Relaxed point defects in Cd2Ge2AsP3 (C2)

Each is one defect in a periodic cell, named by the atoms that it adds and removes. Nearby atoms may have rearranged, and its site needn't be the most stable one. Unless it was free, the lattice is the bulk crystal's, which may come from another functional.

Cu in place of one Cd atom (As12Cd23CuGe24P36, charge +1), relaxed in r2SCAN:
96
Lattice="0.7758 8.6948 10.3279 -0.7758 8.6948 -10.3279 -12.3572 5.7965 0.0278" pbc="T T T"
P -8.337 13.165 -7.703
P -2.026 10.152 -7.556
Ge -3.95 11.464 -7.1
Ge -10.252 14.405 -7.09
P -5.776 10.071 -6.612
P -12.161 13.097 -6.572
Cu -1.5 8.699 -5.827
Cd -7.699 11.58 -5.801
As -3.279 7.161 -5.184
As -3.488 12.845 -5.16
As -9.678 9.961 -5.147
As -9.664 15.734 -5.138
Cd -5.359 8.662 -4.493
Cd -11.636 11.634 -4.508
Cd -5.432 14.496 -4.473
Cd -11.654 17.333 -4.479
P -1.237 9.955 -3.883
P -1.153 4.29 -3.685
P -7.319 7.191 -3.682
P -7.345 12.983 -3.666
Ge -2.928 5.752 -3.207
Ge -9.113 8.635 -3.174
Ge -2.922 11.483 -3.236
Ge -9.137 14.415 -3.166
P -4.812 4.5 -2.597
P -10.995 7.384 -2.561
P -4.82 10.276 -2.575
P -11.017 13.163 -2.56
P -4.825 16.075 -2.556
P -11.025 18.948 -2.576
Ge -0.521 2.826 -1.954
Ge -6.712 5.71 -1.96
Ge -0.558 8.616 -2.035
Ge -0.535 14.408 -1.978
Ge -6.701 11.521 -1.947
Ge -6.714 17.315 -1.946
P -2.304 7.175 -1.455
P -2.299 12.947 -1.494
P -8.484 10.085 -1.44
P -8.502 15.889 -1.447
Cd -4.221 2.906 -0.673
Cd -4.228 8.685 -0.66
Cd -4.207 14.47 -0.662
Cd -10.415 5.785 -0.645
Cd -10.429 11.565 -0.638
Cd -10.418 17.405 -0.63
As -0.013 4.12 0.04
As -6.168 7.017 0.021
As -0.018 9.946 -0.047
As -6.172 12.851 0.021
As -0.017 15.741 -0.002
As -6.176 18.652 0.012
Cd -1.959 5.782 0.694
Cd -8.098 8.689 0.699
Cd -1.954 11.584 0.669
Cd -8.128 14.496 0.687
Cd -1.923 17.414 0.748
Cd -8.13 20.293 0.688
P -3.851 4.246 1.5
P -10.023 7.18 1.496
P -3.868 10.081 1.488
P -10.046 12.982 1.48
P -3.85 15.886 1.478
P -10.061 18.814 1.509
Ge -5.651 5.687 2.001
Ge -11.823 8.575 2.032
Ge -5.629 11.54 1.99
Ge -11.833 14.419 1.959
Ge -5.639 17.319 1.979
Ge -11.853 20.245 2.025
P -1.348 7.384 2.587
P -7.517 10.297 2.604
P -1.359 13.175 2.583
P -7.53 16.088 2.599
Ge -3.234 8.619 3.213
Ge -9.413 11.529 3.21
Ge -3.195 14.465 3.229
Ge -9.418 17.33 3.21
P -5.021 7.177 3.707
P -11.18 10.078 3.725
P -4.988 13.015 3.721
P -11.2 15.887 3.691
Cd -0.748 5.787 4.496
Cd -6.939 8.69 4.507
Cd -0.753 11.595 4.502
Cd -6.933 14.495 4.508
As -2.695 9.94 5.188
As -8.886 12.848 5.183
Cd -4.648 11.591 5.838
Cd -10.838 14.503 5.842
P -0.388 7.187 6.638
P -6.562 10.077 6.646
Ge -8.359 11.5 7.136
Ge -2.164 8.619 7.165
P -1.517 10.084 8.897
P -7.724 12.972 8.864

Ti in place of one Ge atom (As6Cd12Ge11P18Ti), loosely relaxed in r2SCAN:
48
Lattice="3.4772 -8.6948 5.157 3.4772 8.6948 5.157 -5.4028 0 10.3418" pbc="T T T"
P 1.181 -1.548 3.704
P 1.194 4.369 3.652
Cd -0.743 -0.027 4.473
As 3.418 1.225 5.156
Cd 1.593 -2.931 5.837
Cd 1.489 2.938 5.791
P -0.395 1.381 6.62
Ge 4.012 -0.065 7.129
Ge 4.011 5.713 7.123
Ti 4.023 -5.916 7.155
P 2.122 4.477 7.733
P 2.055 -7.081 7.782
P 2.149 -1.324 7.755
Ge 0.26 -0.079 8.343
Ge 0.167 -5.888 8.387
Ge 0.24 5.707 8.367
P -1.508 -1.521 8.853
P 4.648 1.395 8.852
P -1.539 4.267 8.869
Cd 2.713 -2.909 9.686
Cd -3.385 0.019 9.65
Cd 2.726 2.9 9.66
As 0.757 -4.558 10.333
As 0.78 1.232 10.326
As 0.779 7.04 10.322
Cd -1.186 -2.908 11.004
Cd 5.019 0.006 11.003
Cd -1.18 2.87 11.011
P 3.101 -1.516 11.804
P -3.054 1.307 11.848
P 3.102 4.285 11.799
Ge 1.303 -5.881 12.291
Ge 1.307 -0.095 12.291
Ge 1.316 5.721 12.286
P -0.573 -7.113 12.905
P -0.539 -1.372 12.931
P -0.592 4.507 12.898
Ge -2.466 -5.866 13.483
Ge -2.415 -0.149 13.541
Ge -2.426 5.795 13.564
P 1.864 1.385 14.021
Cd -0.07 2.886 14.794
Cd 0.026 -2.913 14.869
As -1.891 -4.628 15.47
As -1.87 7.094 15.528
Cd 2.314 0.007 16.14
P 0.362 4.271 16.919
P 0.398 -1.483 16.97

Ti in place of one Ge atom (As6Cd12Ge11P18Ti, charge +2), loosely relaxed in r2SCAN:
48
Lattice="3.4772 -8.6948 5.157 3.4772 8.6948 5.157 -5.4028 0 10.3418" pbc="T T T"
Ti 0.852 2.401 2.705
P 1.254 -1.529 3.683
Cd -0.697 -0.172 4.55
As 3.423 1.286 5.1
As 3.15 -5.175 5.804
Cd 1.594 -2.934 5.836
Cd 1.48 3.027 5.796
P -0.416 1.428 6.544
Ge 3.968 -0.054 7.072
Ge 4.036 5.697 7.14
P 2.039 -6.748 7.229
P 2.134 -1.311 7.715
P 2.116 4.5 7.742
Ge 0.136 -5.779 8.27
Ge 0.246 -0.071 8.283
Ge 0.21 5.705 8.365
P 4.699 -4.212 8.811
P -1.47 -1.54 8.834
P 4.579 1.308 8.853
P -1.559 4.22 8.861
Cd -3.313 -0.006 9.592
Cd 2.707 2.878 9.617
Cd 2.671 -2.859 9.666
As 0.755 -4.549 10.268
As 0.76 1.243 10.272
As 0.687 7.084 10.296
Cd 4.989 -0.141 10.926
Cd -1.21 -2.957 10.998
Cd -1.107 2.928 11.051
P 3.031 4.357 11.697
P 3.084 -1.535 11.802
P -2.964 1.298 11.756
P -3.072 -4.465 11.959
Ge 1.251 -5.874 12.242
Ge 1.317 -0.071 12.234
Ge 1.287 5.782 12.257
P -0.585 -7.119 12.933
P -0.508 -1.377 12.883
P -0.551 4.53 12.949
Ge -2.339 -0.116 13.493
Ge -2.357 5.85 13.589
Ge -2.486 -5.982 13.701
P 1.901 1.425 13.945
Cd 0.237 -2.769 14.843
Cd 0.019 2.937 14.886
As -1.784 7.113 15.559
Cd 2.247 0.094 16.114
P 0.38 -1.477 16.973

Ti in place of one Ge atom (As6Cd12Ge11P18Ti, charge -2, atomic moments summing to 1.4 μB), relaxed in r2SCAN:
48
Lattice="3.4772 -8.6948 5.157 3.4772 8.6948 5.157 -5.4028 0 10.3418" pbc="T T T"
P 1.178 -1.531 3.702
P 1.172 4.388 3.724
Cd -0.769 -0.003 4.453
As 3.402 1.194 5.137
Cd 1.598 -2.963 5.806
Cd 1.498 2.948 5.791
P -0.389 1.387 6.625
Ge 4.006 -0.074 7.113
Ge 4.01 5.745 7.112
Ti 4.049 -5.894 7.174
P 2.129 -1.334 7.727
P 2.035 -7.113 7.776
P 2.145 4.479 7.751
Ge 0.263 -0.08 8.34
Ge 0.17 -5.948 8.38
Ge 0.246 5.694 8.377
P -1.517 -1.509 8.845
P 4.671 1.384 8.819
P -1.512 4.24 8.878
Cd 2.728 -2.878 9.682
Cd -3.369 0.068 9.669
Cd 2.779 2.899 9.671
As 0.767 -4.564 10.308
As 0.832 1.219 10.323
As 0.77 7.038 10.331
Cd -1.175 -2.919 10.986
Cd 4.989 0.029 11.018
Cd -1.149 2.834 11.031
P 3.088 -1.529 11.821
P -3.009 1.302 11.846
P 3.095 4.279 11.825
Ge 1.3 -5.877 12.281
Ge 1.306 -0.109 12.309
Ge 1.307 5.711 12.29
P -0.587 -7.096 12.892
P -0.508 -1.42 12.943
P -0.613 4.54 12.884
Ge -2.475 -5.807 13.478
Ge -2.389 -0.171 13.494
Ge -2.462 5.795 13.625
P 1.817 1.394 14.033
Cd -0.127 2.897 14.769
Cd 0.032 -2.958 14.886
As -1.889 -4.608 15.467
As -1.865 7.148 15.536
Cd 2.29 0.008 16.144
P 0.337 4.29 16.87
P 0.395 -1.5 16.988

Ti in place of one Ge atom (As6Cd12Ge11P18Ti, charge -4, atomic moments summing to 1.4 μB), relaxed in r2SCAN:
48
Lattice="3.4772 -8.6948 5.157 3.4772 8.6948 5.157 -5.4028 0 10.3418" pbc="T T T"
P 1.193 -1.579 3.744
Cd -0.8 -0.105 4.602
As 3.42 1.212 5.122
Cd 1.513 3.008 5.735
Cd 1.589 -2.916 5.929
P -0.307 1.466 6.633
P -0.368 -4.388 6.721
Ti 4.036 -5.923 7.147
Ge 4.06 -0.038 7.107
Ge 4.037 5.774 7.081
P 2.171 4.515 7.712
P 2.159 -1.166 7.775
P 2.084 -7.19 7.862
Ge 0.222 -5.943 8.346
Ge 0.267 5.734 8.409
Ge 0.375 0.18 8.508
P -1.255 -1.444 8.66
P 4.753 1.429 8.802
P -1.519 4.269 8.815
P 4.463 -4.269 8.872
Cd -3.183 -0.1 9.535
Cd 2.603 -2.779 9.719
Cd 2.99 3.07 9.672
As 0.704 -4.54 10.289
As 0.988 1.513 10.453
As 0.802 6.856 10.486
Cd -1.202 -2.757 10.848
Cd -1.422 2.607 10.818
Cd 5.096 0.038 11
P 3.116 -1.456 11.84
P -3.199 1.093 11.791
Ge 1.338 -5.842 12.218
Ge 1.348 0.003 12.333
Ge 1.09 5.466 12.582
P -1.002 4.255 12.687
P -0.511 -7.085 12.907
P -0.472 -1.368 12.9
Ge -2.396 -5.761 13.436
Ge -2.401 -0.201 13.502
Ge -2.573 5.688 13.575
P 1.867 1.426 14.111
Cd -0.147 2.943 14.691
Cd 0.047 -2.911 14.859
As -1.812 7.097 15.421
As -1.876 -4.565 15.465
Cd 2.413 -0.041 16.163
P 0.378 4.344 16.804
P 0.424 -1.482 16.98

Ti in place of one Ge atom (As6Cd12Ge11P18Ti, charge -3, atomic moments summing to 0.8 μB), relaxed in r2SCAN:
48
Lattice="3.4772 -8.6948 5.157 3.4772 8.6948 5.157 -5.4028 0 10.3418" pbc="T T T"
P 1.198 -1.587 3.746
Cd -0.77 -0.101 4.591
As 3.424 1.224 5.13
Cd 1.512 3.003 5.731
Cd 1.583 -2.905 5.94
P -0.312 1.457 6.628
P -0.369 -4.378 6.713
Ti 4.036 -5.917 7.14
Ge 4.061 -0.04 7.109
Ge 4.038 5.757 7.091
P 2.165 4.507 7.707
P 2.098 -7.142 7.849
P 2.166 -1.172 7.786
Ge 0.215 -5.909 8.356
Ge 0.272 5.74 8.398
Ge 0.37 0.17 8.506
P -1.263 -1.451 8.669
P 4.485 -4.27 8.842
P 4.74 1.429 8.813
P -1.527 4.276 8.816
Cd -3.199 -0.105 9.53
Cd 2.595 -2.799 9.722
Cd 2.96 3.061 9.675
As 0.695 -4.534 10.309
As 0.959 1.51 10.458
As 0.815 6.876 10.463
Cd -1.434 2.621 10.824
Cd -1.212 -2.753 10.863
Cd 5.116 0.029 10.998
P 3.124 -1.45 11.828
P -3.222 1.1 11.801
Ge 1.338 -5.848 12.225
Ge 1.345 -0.001 12.327
Ge 1.097 5.489 12.554
P -0.981 4.244 12.7
P -0.508 -7.101 12.903
P -0.491 -1.353 12.906
Ge -2.393 -5.8 13.433
Ge -2.413 -0.188 13.522
Ge -2.548 5.692 13.553
P 1.877 1.423 14.097
Cd -0.125 2.94 14.709
Cd 0.049 -2.904 14.864
As -1.807 7.078 15.429
As -1.891 -4.594 15.46
Cd 2.418 -0.041 16.148
P 0.388 4.331 16.833
P 0.429 -1.476 16.972

Ti in place of one Ge atom (As6Cd12Ge11P18Ti, charge -1, atomic moments summing to 0.8 μB), loosely relaxed in r2SCAN:
48
Lattice="3.4772 -8.6948 5.157 3.4772 8.6948 5.157 -5.4028 0 10.3418" pbc="T T T"
P 1.182 -1.541 3.704
P 1.201 4.378 3.688
Cd -0.745 -0.009 4.446
As 3.403 1.205 5.151
Cd 1.594 -2.949 5.821
Cd 1.499 2.949 5.791
P -0.389 1.382 6.614
Ge 4.011 -0.07 7.122
Ge 4.012 5.727 7.122
Ti 4.023 -5.9 7.162
P 2.143 -1.33 7.746
P 2.137 4.476 7.747
P 2.034 -7.083 7.771
Ge 0.264 -0.077 8.34
Ge 0.153 -5.916 8.381
Ge 0.248 5.704 8.369
P 4.661 1.392 8.837
P -1.51 -1.513 8.85
P -1.519 4.253 8.873
Cd 2.712 -2.917 9.678
Cd -3.367 0.049 9.667
Cd 2.751 2.897 9.67
As 0.749 -4.567 10.324
As 0.797 1.229 10.327
As 0.784 7.045 10.322
Cd -1.184 -2.911 11.001
Cd 5.016 0.017 11.01
Cd -1.18 2.851 11.03
P 3.099 -1.527 11.8
P 3.092 4.286 11.814
P -3.046 1.307 11.861
Ge 1.305 -5.882 12.287
Ge 1.308 -0.107 12.294
Ge 1.308 5.721 12.288
P -0.575 -7.11 12.898
P -0.518 -1.399 12.944
P -0.606 4.526 12.895
Ge -2.465 -5.841 13.474
Ge -2.398 -0.16 13.518
Ge -2.441 5.803 13.597
P 1.827 1.386 14.023
Cd -0.11 2.888 14.785
Cd 0.033 -2.942 14.886
As -1.901 -4.619 15.456
As -1.855 7.123 15.535
Cd 2.308 0.009 16.137
P 0.348 4.277 16.894
P 0.402 -1.487 16.978

Mn in place of one Ge atom (As6Cd12Ge11MnP18, charge +3, atomic moments summing to 2.3 μB), loosely relaxed in r2SCAN:
48
Lattice="3.4772 -8.6948 5.157 3.4772 8.6948 5.157 -5.4028 0 10.3418" pbc="T T T"
P 1.162 4.262 3.589
P 1.186 -1.541 3.71
Cd -0.733 -0.025 4.474
As 3.441 1.24 5.162
Cd 1.492 2.918 5.801
Cd 1.592 -2.889 5.851
P -0.402 1.369 6.611
Mn 4.042 -5.916 7.146
Ge 4.005 -0.078 7.14
Ge 4.03 5.701 7.126
P 2.125 4.474 7.716
P 2.174 -7.022 7.762
P 2.141 -1.324 7.782
Ge 0.228 -0.087 8.344
Ge 0.2 -5.878 8.354
Ge 0.238 5.709 8.374
P -1.534 -1.545 8.883
P 4.633 1.375 8.878
P -1.573 4.29 8.862
Cd -3.423 0.014 9.635
Cd 2.728 -2.921 9.694
Cd 2.69 2.899 9.654
As 0.783 -4.569 10.317
As 0.749 1.215 10.329
As 0.779 7.042 10.324
Cd -1.167 -2.921 11.013
Cd 5.044 0.023 11.023
Cd -1.197 2.899 10.982
P 3.142 -1.514 11.794
P -3.139 1.37 11.819
P 3.131 4.282 11.764
Ge 1.303 -5.883 12.295
Ge 1.327 -0.08 12.304
Ge 1.325 5.725 12.285
P -0.595 -7.094 12.929
P -0.574 -1.312 12.9
P -0.574 4.474 12.892
Ge -2.498 -5.856 13.539
Ge -2.449 -0.079 13.531
Ge -2.45 5.731 13.528
P 1.909 1.377 14.038
Cd 0.012 -2.866 14.826
Cd -0.021 2.894 14.818
As -1.892 7.046 15.507
As -1.871 -4.66 15.567
Cd 2.3 0.01 16.165
P 0.391 4.258 16.94
P 0.391 -1.516 16.952

Mn in place of one Ge atom (As6Cd12Ge11MnP18, charge +1, atomic moments summing to 2.3 μB), relaxed in r2SCAN:
48
Lattice="3.4772 -8.6948 5.157 3.4772 8.6948 5.157 -5.4028 0 10.3418" pbc="T T T"
P 1.178 4.273 3.616
P 1.172 -1.52 3.701
Cd -0.757 0.002 4.45
As 3.496 -4.645 5.236
As 3.455 1.231 5.174
Cd 1.569 -2.893 5.836
Cd 1.513 2.91 5.812
P -0.393 1.377 6.608
Ge 4.028 -0.075 7.143
Ge 4.024 5.704 7.13
Mn 4.051 -5.921 7.165
P 2.144 -7.031 7.726
P 2.109 4.49 7.732
P 2.151 -1.321 7.758
Ge 0.207 -5.868 8.336
Ge 0.232 -0.09 8.338
Ge 0.216 5.714 8.361
P -1.528 -1.535 8.87
P 4.637 1.383 8.876
P -1.576 4.278 8.878
Cd 2.711 2.897 9.647
Cd 2.724 -2.93 9.672
Cd -3.42 0.017 9.663
As 0.772 -4.58 10.317
As 0.771 1.214 10.318
As 0.769 7.039 10.317
Cd -1.177 -2.918 11.007
Cd 5.028 -0.005 11.006
Cd -1.161 2.886 10.992
P 3.104 -1.516 11.783
P -3.096 1.375 11.834
P 3.11 4.299 11.765
Ge 1.304 -5.885 12.299
Ge 1.314 -0.083 12.298
Ge 1.321 5.724 12.28
P -0.586 -7.101 12.924
P -0.566 -1.333 12.918
P -0.576 4.491 12.893
Ge -2.477 -5.871 13.548
Ge -2.439 -0.091 13.543
Ge -2.438 5.741 13.542
P 1.915 1.39 14.021
Cd -0.016 2.893 14.812
Cd -0.015 -2.903 14.852
As -1.891 7.053 15.521
Cd 2.306 0.012 16.151
P 0.397 -1.515 16.963
P 0.384 4.258 16.955

Mn in place of one Ge atom (As6Cd12Ge11MnP18, charge -1, atomic moments summing to 3.7 μB), relaxed in r2SCAN:
48
Lattice="3.4772 -8.6948 5.157 3.4772 8.6948 5.157 -5.4028 0 10.3418" pbc="T T T"
P 1.173 -1.481 3.681
P 1.17 4.336 3.691
Cd -0.753 0.058 4.419
As 3.433 1.208 5.143
As 3.412 -4.641 5.191
Cd 1.549 -2.905 5.795
Cd 1.529 2.962 5.801
P -0.376 1.396 6.61
Ge 4.019 -0.083 7.11
Ge 4.018 5.73 7.134
Mn 4.065 -5.922 7.162
P 2.077 -7.051 7.677
P 2.134 -1.321 7.731
P 2.132 4.495 7.772
Ge 0.249 -0.082 8.333
Ge 0.204 -5.895 8.351
Ge 0.226 5.708 8.38
P 4.642 1.381 8.831
P -1.512 -1.533 8.853
P -1.551 4.251 8.891
Cd 2.754 -2.901 9.664
Cd -3.372 0.019 9.674
Cd 2.734 2.882 9.67
As 0.776 -4.564 10.314
As 0.792 1.204 10.333
As 0.792 7.058 10.322
Cd -1.163 -2.911 11.011
Cd 5.011 0.001 10.987
Cd -1.184 2.841 11.03
P 3.098 -1.526 11.802
P -3.062 1.3 11.826
P 3.088 4.291 11.79
Ge 1.306 -5.881 12.287
Ge 1.328 -0.098 12.318
Ge 1.306 5.714 12.283
P -0.587 -7.093 12.922
P -0.612 4.522 12.894
P -0.505 -1.393 12.963
Ge -2.484 -5.836 13.517
Ge -2.384 -0.124 13.488
Ge -2.479 5.749 13.61
P 1.885 1.395 14.042
Cd -0.062 2.898 14.79
Cd -0.029 -2.982 14.908
As -1.865 7.092 15.527
Cd 2.307 0.003 16.163
P 0.365 4.28 16.916
P 0.404 -1.525 16.981

Mn in place of one Ge atom (As6Cd12Ge11MnP18, charge -3, atomic moments summing to 3.7 μB), loosely relaxed in r2SCAN:
48
Lattice="3.4772 -8.6948 5.157 3.4772 8.6948 5.157 -5.4028 0 10.3418" pbc="T T T"
P 1.156 -1.51 3.694
P 1.183 4.365 3.724
Cd -0.775 0.024 4.439
As 3.41 1.15 5.141
Cd 1.57 -2.988 5.766
Cd 1.554 2.949 5.788
P -0.357 1.392 6.614
Ge 3.986 -0.097 7.14
Ge 4.025 5.749 7.113
Mn 4.06 -5.875 7.209
P 2.085 -1.369 7.704
P 2.111 -7.076 7.756
P 2.156 4.494 7.766
Ge 0.246 -0.097 8.332
Ge 0.204 -5.986 8.356
Ge 0.243 5.698 8.37
P -1.544 -1.518 8.841
P 4.685 1.397 8.818
P -1.505 4.242 8.898
Cd 2.728 -2.906 9.663
Cd -3.383 0.067 9.69
Cd 2.781 2.884 9.667
As 0.769 -4.604 10.305
As 0.826 1.205 10.315
As 0.757 7.043 10.329
Cd -1.158 -2.92 10.98
Cd 5.001 0.058 11.023
Cd -1.163 2.821 11.05
P 3.097 -1.528 11.801
P -3.081 1.366 11.82
P 3.076 4.25 11.821
Ge 1.322 -5.884 12.295
Ge 1.316 -0.112 12.307
Ge 1.307 5.699 12.277
P -0.581 -7.074 12.903
P -0.509 -1.392 12.926
P -0.618 4.541 12.895
Ge -2.423 -0.129 13.437
Ge -2.45 -5.764 13.541
Ge -2.488 5.785 13.615
P 1.819 1.388 14.039
Cd -0.129 2.887 14.793
Cd 0.007 -2.954 14.869
As -1.883 7.133 15.529
As -1.865 -4.598 15.557
Cd 2.279 0.026 16.16
P 0.359 4.292 16.877
P 0.391 -1.499 16.976

Mn in place of one Ge atom (As6Cd12Ge11MnP18, charge -2, atomic moments summing to 4.3 μB), loosely relaxed in r2SCAN:
48
Lattice="3.4772 -8.6948 5.157 3.4772 8.6948 5.157 -5.4028 0 10.3418" pbc="T T T"
P 1.167 -1.504 3.688
P 1.187 4.351 3.682
Cd -0.784 0.023 4.44
As 3.406 1.203 5.138
Cd 1.593 -2.947 5.785
Cd 1.516 2.97 5.789
P -0.378 1.394 6.618
Ge 4.012 -0.075 7.108
Ge 4.008 5.746 7.118
Mn 4.027 -5.926 7.191
P 2.049 -7.092 7.748
P 2.137 -1.333 7.729
P 2.143 4.484 7.764
Ge 0.269 -0.077 8.338
Ge 0.191 -5.943 8.381
Ge 0.24 5.701 8.378
P -1.51 -1.512 8.847
P 4.673 1.385 8.823
P -1.525 4.254 8.886
Cd 2.752 -2.912 9.662
Cd -3.365 0.048 9.695
Cd 2.779 2.897 9.674
As 0.77 -4.57 10.318
As 0.824 1.227 10.322
As 0.778 7.038 10.335
Cd -1.167 -2.917 10.993
Cd 4.994 0.016 11.019
Cd -1.162 2.841 11.034
P 3.079 -1.538 11.81
P -3.041 1.343 11.837
P 3.097 4.28 11.826
Ge 1.309 -5.879 12.294
Ge 1.304 -0.106 12.303
Ge 1.311 5.709 12.295
P -0.577 -7.106 12.905
P -0.529 -1.388 12.935
P -0.603 4.524 12.902
Ge -2.454 -5.816 13.505
Ge -2.414 -0.128 13.472
Ge -2.472 5.772 13.601
P 1.837 1.387 14.033
Cd -0.104 2.891 14.795
Cd -0.023 -2.967 14.869
As -1.918 -4.629 15.497
As -1.877 7.121 15.52
Cd 2.299 0.002 16.151
P 0.352 4.288 16.904
P 0.395 -1.506 16.973

Mn in place of one Ge atom (As6Cd12Ge11MnP18, atomic moments summing to 3 μB), relaxed in r2SCAN:
48
Lattice="3.4772 -8.6948 5.157 3.4772 8.6948 5.157 -5.4028 0 10.3418" pbc="T T T"
P 1.175 -1.508 3.697
P 1.203 4.278 3.704
Cd -0.75 0.041 4.436
As 3.458 -4.692 5.168
As 3.45 1.228 5.164
Cd 1.577 -2.911 5.82
Cd 1.541 2.938 5.862
P -0.375 1.385 6.615
Ge 4.021 -0.093 7.123
Ge 4.016 5.717 7.13
Mn 4.076 -5.868 7.157
P 2.135 -7.049 7.684
P 2.148 -1.337 7.757
P 2.126 4.502 7.786
Ge 0.232 -5.889 8.346
Ge 0.237 -0.095 8.34
Ge 0.221 5.723 8.373
P 4.631 1.377 8.838
P -1.53 -1.533 8.868
P -1.572 4.278 8.879
Cd 2.756 -2.943 9.679
Cd -3.417 0.012 9.661
Cd 2.726 2.883 9.676
As 0.773 -4.574 10.319
As 0.766 1.213 10.324
As 0.784 7.054 10.323
Cd -1.167 -2.91 11.014
Cd 5.007 0.011 10.995
Cd -1.181 2.886 11.004
P 3.096 -1.519 11.788
P -3.093 1.36 11.796
P 3.112 4.295 11.79
Ge 1.309 -5.884 12.293
Ge 1.316 -0.087 12.305
Ge 1.318 5.72 12.284
P -0.585 -7.101 12.91
P -0.561 -1.336 12.937
P -0.593 4.513 12.893
Ge -2.494 -5.865 13.489
Ge -2.443 -0.078 13.518
Ge -2.462 5.739 13.592
P 1.916 1.387 14.029
Cd -0.025 2.889 14.784
Cd -0.05 -2.941 14.867
As -1.89 7.079 15.529
Cd 2.298 -0.008 16.157
P 0.368 4.273 16.913
P 0.394 -1.539 16.971

Mn in place of one Ge atom (As6Cd12Ge11MnP18, charge +2, atomic moments summing to 1.7 μB), loosely relaxed in r2SCAN:
48
Lattice="3.4772 -8.6948 5.157 3.4772 8.6948 5.157 -5.4028 0 10.3418" pbc="T T T"
P 1.167 4.26 3.594
P 1.185 -1.532 3.705
Cd -0.739 -0.023 4.471
As 3.518 -4.664 5.23
As 3.444 1.241 5.169
Cd 1.582 -2.89 5.841
Cd 1.494 2.917 5.818
P -0.396 1.369 6.617
Ge 4.012 -0.077 7.149
Ge 4.026 5.699 7.128
Mn 4.04 -5.929 7.157
P 2.111 4.489 7.73
P 2.157 -7.027 7.753
P 2.15 -1.332 7.775
Ge 0.205 -5.875 8.345
Ge 0.231 -0.102 8.342
Ge 0.217 5.712 8.375
P -1.528 -1.547 8.875
P 4.626 1.377 8.885
P -1.581 4.282 8.878
Cd -3.424 -0.005 9.641
Cd 2.687 2.89 9.647
Cd 2.727 -2.929 9.696
As 0.773 -4.574 10.323
As 0.75 1.201 10.328
As 0.772 7.041 10.324
Cd -1.186 -2.923 11.014
Cd 5.043 -0.012 11.019
Cd -1.185 2.884 10.987
P 3.116 -1.513 11.799
P -3.127 1.364 11.824
P 3.122 4.282 11.759
Ge 1.299 -5.89 12.302
Ge 1.321 -0.081 12.31
Ge 1.328 5.726 12.277
P -0.594 -7.102 12.931
P -0.572 -1.324 12.908
P -0.577 4.486 12.887
Ge -2.496 -5.871 13.541
Ge -2.441 -0.084 13.54
Ge -2.446 5.734 13.537
P 1.909 1.39 14.036
Cd -0.003 -2.879 14.839
Cd -0.021 2.895 14.809
As -1.89 7.043 15.517
Cd 2.297 0.004 16.156
P 0.387 -1.516 16.96
P 0.375 4.252 16.95
